Relaxed structures from a DFT study of the As vacancy at the intrinsic stacking fault on (111) in GaAs (F-43m)

They can include metastable forms, forms that only their symmetry keeps from distorting, and reference structures, such as a clean host or a free molecule. Many lattices were held, and may come from another functional. Learned potentials proposed many of the starting structures, and made any amorphous part.

A periodic cell with the fault and a point defect at one site (95 As and 96 Ga atoms, charge +1), relaxed in r2SCAN:
191
Lattice="12.0318 -6.9465 0 0 13.8931 0 0 0 26.2312" pbc="T T T"
Ga 11.996 0.028 -0.002
Ga 2.006 3.848 0.133
As 6.01 -3.47 2.441
As 10.024 -3.471 2.442
As 0.049 0.003 2.403
As 3.964 0.002 2.404
As 8.004 0.008 2.435
As 12.022 0.007 2.446
As 6.02 3.476 2.442
As 10.035 3.477 2.44
As 4.022 6.954 2.445
As 8.04 6.954 2.435
As 2.006 10.43 2.439
As 2.006 3.464 2.498
Ga 5.993 -1.149 3.23
Ga 10.053 5.799 3.229
Ga 12.006 -4.656 3.267
Ga 8.019 -4.627 3.262
Ga 2.006 -1.152 3.31
Ga 10.014 -1.155 3.257
Ga 4.039 2.29 3.267
Ga 8.026 2.321 3.263
Ga 2.006 5.825 3.274
Ga 6.031 5.792 3.257
Ga 0.01 9.275 3.266
Ga 4.003 9.275 3.266
As 8.02 -4.628 5.713
As 10.02 -1.155 5.71
As 6.002 -1.149 5.694
As 0.003 2.315 5.717
As 4.01 2.314 5.717
As 8.024 2.318 5.714
As 2.006 5.792 5.723
As 6.024 5.791 5.709
As 10.042 5.797 5.693
As 0 9.263 5.719
As 4.012 9.263 5.718
As 2.006 12.727 5.748
Ga 10.027 -5.788 6.531
Ga 4.017 -2.317 6.545
Ga 8.01 -2.309 6.52
Ga 12.026 -2.315 6.529
Ga 2.007 1.155 6.541
Ga 6.018 1.159 6.532
Ga 10.027 1.159 6.534
Ga 4.019 4.632 6.529
Ga 8.034 4.638 6.521
Ga 12.028 4.63 6.544
Ga 2.006 8.112 6.538
Ga 6.018 8.105 6.533
As 10.026 -5.789 8.984
As 4.015 -2.317 8.994
As 8.017 -2.313 8.977
As 2.006 1.158 8.992
As 6.017 1.157 8.985
As 10.026 1.157 8.987
As 0 4.632 8.982
As 4.012 4.631 8.982
As 8.027 4.633 8.977
As 12.029 4.63 8.994
As 2.006 8.104 8.99
As 6.017 8.104 8.986
Ga 6.019 -3.475 9.812
Ga 10.024 -3.472 9.801
Ga -0.001 0 9.81
Ga 4.013 0 9.811
Ga 8.022 -0.002 9.808
Ga 2.006 3.475 9.808
Ga 6.021 3.475 9.801
Ga 10.025 3.472 9.812
Ga 0 6.946 9.809
Ga 4.013 6.946 9.808
Ga 8.022 6.945 9.808
Ga 2.006 10.42 9.811
As 10.024 -3.475 12.271
As 4.012 -0.002 12.279
As 8.021 -0.003 12.277
As 2.005 3.472 12.275
As 6.018 3.472 12.271
As 10.025 3.47 12.279
As -0.001 6.945 12.277
As 4.011 6.945 12.276
As 8.021 6.943 12.276
As 12.03 6.944 12.278
As 2.006 10.418 12.279
As 6.018 10.417 12.279
Ga 8.021 -2.318 13.101
Ga 12.029 -2.318 13.096
Ga 2.005 1.155 13.096
Ga 6.016 1.157 13.098
Ga 10.025 1.155 13.1
Ga 4.012 4.628 13.096
Ga 8.02 4.628 13.101
Ga 12.03 4.628 13.102
Ga 2.005 8.101 13.099
Ga 6.017 8.101 13.1
Ga 10.025 8.103 13.097
Ga 4.012 11.574 13.102
As 8.021 -2.319 15.572
As 12.03 -2.318 15.567
As 2.005 1.152 15.567
As 6.018 1.154 15.569
As 10.025 1.154 15.57
As 4.012 4.628 15.567
As 8.021 4.627 15.572
As 12.029 4.625 15.573
As 2.005 8.099 15.569
As 6.017 8.101 15.569
As 10.024 8.1 15.568
As 4.013 11.571 15.573
Ga 10.027 -3.478 16.384
Ga 4.012 -0.004 16.38
Ga 8.022 -0.004 16.389
Ga 12.03 -0.002 16.384
Ga 2.005 3.469 16.374
Ga 6.015 3.469 16.385
Ga 10.023 3.467 16.393
Ga 4.013 6.944 16.383
Ga 8.02 6.943 16.388
Ga 12.03 6.943 16.38
Ga 2.005 10.415 16.384
Ga 6.019 10.414 16.393
As 10.019 -3.476 18.846
As 4.016 -0.01 18.842
As 8.02 -0.007 18.848
As 12.027 -0.001 18.842
As 2.004 3.473 18.835
As 6.02 3.471 18.847
As 4.012 6.946 18.841
As 8.019 6.939 18.847
As 12.024 6.936 18.841
As 2.004 10.402 18.845
As 10.017 3.464 18.854
As 6.022 10.411 18.854
Ga 12.03 -4.636 19.628
Ga 4.01 2.311 19.628
Ga 2.004 5.793 19.641
Ga 2.004 12.724 19.627
Ga 6.021 -1.168 19.667
Ga 10.028 -1.161 19.665
Ga 8.014 2.302 19.677
Ga 12.024 2.311 19.668
Ga 6.012 5.787 19.665
Ga 10.019 5.779 19.666
Ga 8.026 9.248 19.676
Ga 4.016 9.257 19.668
As 11.996 -4.619 22.119
As 6.019 -1.165 22.125
As 10.021 -1.162 22.125
As 4.043 2.328 22.12
As 8.004 2.301 22.139
As 12.024 2.31 22.128
As 2.003 5.809 22.1
As 6.018 5.784 22.126
As 10.021 5.781 22.124
As 8.036 9.247 22.138
As 4.015 9.257 22.128
As 2.004 12.672 22.114
Ga 2.004 1.136 22.562
Ga 8.021 -2.329 22.948
Ga 8.02 4.618 22.948
Ga 0.017 4.657 22.918
Ga 3.991 4.657 22.918
Ga 2.004 8.116 22.947
Ga 4.036 -2.332 22.968
Ga 6.016 1.129 22.993
Ga 10.018 1.154 22.951
Ga 12.004 4.615 22.968
Ga 6.022 8.102 22.95
Ga 10.024 8.076 22.992
As 10.243 -5.84 25.432
As 3.97 -2.285 25.411
As 8.023 -2.319 25.4
As 11.988 -2.31 25.378
As 5.797 1.107 25.433
As 9.968 1.171 25.403
As 4.055 4.637 25.379
As 8.02 4.627 25.4
As 2.004 8.077 25.399
As 6.073 8.121 25.403
As 0.04 11.609 25.411
Ga 10.015 -3.527 26.225
Ga 6.002 -3.441 26.225
Ga 7.916 0.003 26.218
Ga 0.482 0.056 26.176
Ga 3.528 0.053 26.18
Ga 6.028 3.42 26.226
Ga 10.041 3.505 26.224
Ga 4.045 6.976 26.229
Ga 8.125 6.951 26.218
Ga 2.005 10.386 26.207
